Relaxed structures: Zr4CuSe4S4

In Zr4CuSe4S4, one S atom in 8 was replaced by O or P. All runs used one cell of 26 atoms, in which the atoms and the lattice relaxed.

Zr4CuSe4S4 (I-4m2), relaxed in r2SCAN:
{"group": "I-4m2", "cell": {"a": 7.464, "c": 10.564}, "sites": [["Cu", "2a", 0, 0, 0], ["S", "8i", 0, 0.2551, 0.8724], ["Se", "8i", 0, 0.2557, 0.3723], ["Zr", "8i", 0, 0.2506, 0.6253]]}

Zr4CuSe4S4 (I-4m2), relaxed in PBEsol:
{"group": "I-4m2", "cell": {"a": 7.347, "c": 10.402}, "sites": [["Cu", "2a", 0, 0, 0], ["S", "8i", 0, 0.2526, 0.8735], ["Se", "8i", 0, 0.2607, 0.3698], ["Zr", "8i", 0, 0.2506, 0.6253]]}

Zr4CuSe4S4 (I-4m2), relaxed in HSE06:
{"group": "I-4m2", "cell": {"a": 7.465, "c": 10.556}, "sites": [["Cu", "2a", 0, 0, 0], ["S", "8i", 0, 0.2581, 0.8711], ["Se", "8i", 0, 0.255, 0.3723], ["Zr", "8i", 0, 0.2501, 0.625]]}

O substituting for S in Zr4CuSe4S4 (I-4m2), 1 in 8, relaxed in r2SCAN:
26
Lattice="5.3176 -5.3176 0.0798 5.2357 5.2357 0 0.0797 -0.0797 10.5753" pbc="T T T"
Cu 0.031 -0.031 0.038
Zr 3.988 -1.385 1.319
Zr 6.621 1.248 1.319
S 3.984 -3.984 1.414
S 1.381 -1.381 1.372
Se 6.653 -1.417 1.351
Se 3.944 1.292 1.36
S 3.929 -1.401 3.933
S 6.637 1.306 3.933
Zr 4.002 -4.002 4.032
Zr 1.321 -1.321 3.993
Se 6.67 -3.956 4.059
Se 9.192 -1.434 4.059
Cu 4.93 0.306 4.928
Se 1.325 -1.325 6.65
Se 3.981 -3.981 6.71
Zr 6.666 -3.925 6.747
Zr 9.161 -1.431 6.747
S 3.967 1.268 6.668
O 7.137 -1.901 7.177
Se 4.052 -1.484 9.215
Zr 6.729 -1.494 9.224
Se 6.72 1.184 9.215
S 1.432 1.219 9.264
Zr 4.053 1.182 9.275
S 4.016 3.804 9.264

O substituting for S in Zr4CuSe4S4 (I-4m2), 1 in 8, relaxed in PBEsol:
26
Lattice="5.2289 -5.2289 0.0587 5.1656 5.1656 0 0.0586 -0.0586 10.4206" pbc="T T T"
Cu 0.033 -0.033 0.026
Zr 3.925 -1.357 1.297
Se 6.577 -1.411 1.333
S 1.344 -1.344 1.342
Zr 6.523 1.24 1.297
S 3.93 -3.93 1.359
Se 3.86 1.305 1.374
Zr 3.939 -3.939 3.943
Se 6.593 -3.873 3.946
S 3.89 -1.373 3.882
Se 9.038 -1.428 3.946
Zr 1.307 -1.307 3.935
S 6.539 1.276 3.882
Cu 4.862 0.304 4.879
Se 3.876 -3.876 6.608
Zr 6.538 -3.835 6.614
Zr 9.001 -1.372 6.614
Se 1.309 -1.309 6.58
S 3.903 1.263 6.576
O 6.984 -1.819 7.026
Se 3.93 -1.453 9.055
Zr 6.59 -1.425 9.067
S 1.376 1.224 9.132
Zr 3.968 1.198 9.15
Se 6.618 1.236 9.055
S 3.942 3.789 9.132

O substituting for S in Zr4CuSe4S4 (I-4m2), 1 in 8, relaxed in HSE06:
26
Lattice="5.3174 -5.3174 0.0768 5.2347 5.2347 0 0.0769 -0.0769 10.564" pbc="T T T"
Cu 0.034 -0.034 0.044
Zr 3.993 -1.383 1.314
Se 6.651 -1.416 1.34
Zr 6.618 1.241 1.314
S 3.968 -3.968 1.423
S 1.398 -1.398 1.388
Se 3.947 1.288 1.358
S 3.917 -1.421 3.917
S 6.655 1.317 3.917
Zr 4.009 -4.009 4.029
Zr 1.321 -1.321 3.999
Se 6.669 -3.962 4.052
Se 9.197 -1.434 4.052
Cu 4.93 0.305 4.92
Se 1.315 -1.315 6.647
Se 3.982 -3.982 6.699
Zr 6.665 -3.917 6.737
Zr 9.151 -1.43 6.737
S 3.952 1.283 6.673
O 7.136 -1.901 7.166
Se 4.048 -1.475 9.204
Zr 6.724 -1.489 9.203
S 1.438 1.239 9.242
Se 6.71 1.187 9.204
S 3.996 3.796 9.242
Zr 4.05 1.184 9.269

P substituting for S in Zr4CuSe4S4 (I-4m2), 1 in 8, relaxed in r2SCAN:
26
Lattice="5.3016 -5.3016 0.0122 5.2882 5.2882 0 0.0122 -0.0122 10.5777" pbc="T T T"
Cu 0.018 -0.018 0.018
Zr 3.984 -1.337 1.326
Zr 6.626 1.305 1.326
S 3.949 -3.949 1.355
S 1.369 -1.369 1.366
Se 6.641 -1.353 1.355
Se 3.951 1.338 1.353
S 3.944 -1.369 3.935
Se 1.345 1.334 3.928
S 6.657 1.344 3.935
Se 3.955 3.943 3.928
Zr 3.98 -3.98 3.982
Zr 1.327 -1.327 4.008
Cu 5.322 -0.034 5.315
Se 3.953 -3.953 6.632
Zr 6.639 -3.932 6.638
Se 1.351 -1.351 6.638
Zr 9.22 -1.351 6.638
P 6.637 -1.349 6.626
S 3.949 1.339 6.651
Se 3.948 -1.357 9.24
Zr 6.647 -1.359 9.194
S 1.366 1.335 9.24
Se 6.645 1.34 9.24
S 3.953 3.922 9.24
Zr 3.983 1.305 9.253

P substituting for S in Zr4CuSe4S4 (I-4m2), 1 in 8, relaxed in PBEsol:
26
Lattice="5.2204 -5.2204 0.0166 5.2026 5.2026 0 0.0166 -0.0166 10.4125" pbc="T T T"
Cu 0.019 -0.019 0.018
S 3.903 -3.903 1.322
S 1.336 -1.336 1.334
Zr 3.922 -1.322 1.306
Zr 6.524 1.281 1.306
Se 6.566 -1.363 1.363
Se 3.864 1.338 1.359
Se 1.351 1.338 3.845
Se 3.865 3.851 3.845
Zr 3.922 -3.922 3.923
Zr 1.31 -1.31 3.937
S 3.897 -1.337 3.888
S 6.54 1.306 3.888
Cu 5.223 -0.02 5.216
Zr 6.539 -3.885 6.542
P 6.52 -1.318 6.516
Zr 9.088 -1.336 6.542
S 3.9 1.302 6.535
Se 3.867 -3.867 6.555
Se 1.357 -1.357 6.564
Se 3.866 -1.367 9.07
Zr 6.551 -1.348 9.068
S 1.334 1.297 9.109
Zr 3.928 1.275 9.114
Se 6.569 1.337 9.07
S 3.906 3.868 9.109

P substituting for S in Zr4CuSe4S4 (I-4m2), 1 in 8, relaxed in HSE06:
26
Lattice="5.3039 -5.3039 0.0139 5.2887 5.2887 0 0.0139 -0.0139 10.5813" pbc="T T T"
Cu 0.022 -0.022 0.021
Zr 3.989 -1.337 1.323
Se 3.955 1.333 1.349
Zr 6.626 1.3 1.323
S 3.936 -3.936 1.374
S 1.386 -1.386 1.385
Se 6.64 -1.352 1.352
S 3.93 -1.385 3.921
Se 1.342 1.331 3.933
S 6.674 1.359 3.921
Se 3.958 3.946 3.933
Zr 3.984 -3.984 3.991
Zr 1.324 -1.324 4.014
Cu 5.323 -0.034 5.315
Se 3.957 -3.957 6.634
Zr 6.641 -3.934 6.642
P 6.652 -1.363 6.641
Zr 9.222 -1.352 6.642
Se 1.348 -1.348 6.637
S 3.936 1.353 6.668
Se 3.953 -1.358 9.248
Zr 6.651 -1.362 9.196
S 1.385 1.348 9.229
Se 6.647 1.335 9.248
S 3.941 3.904 9.229
Zr 3.991 1.298 9.258
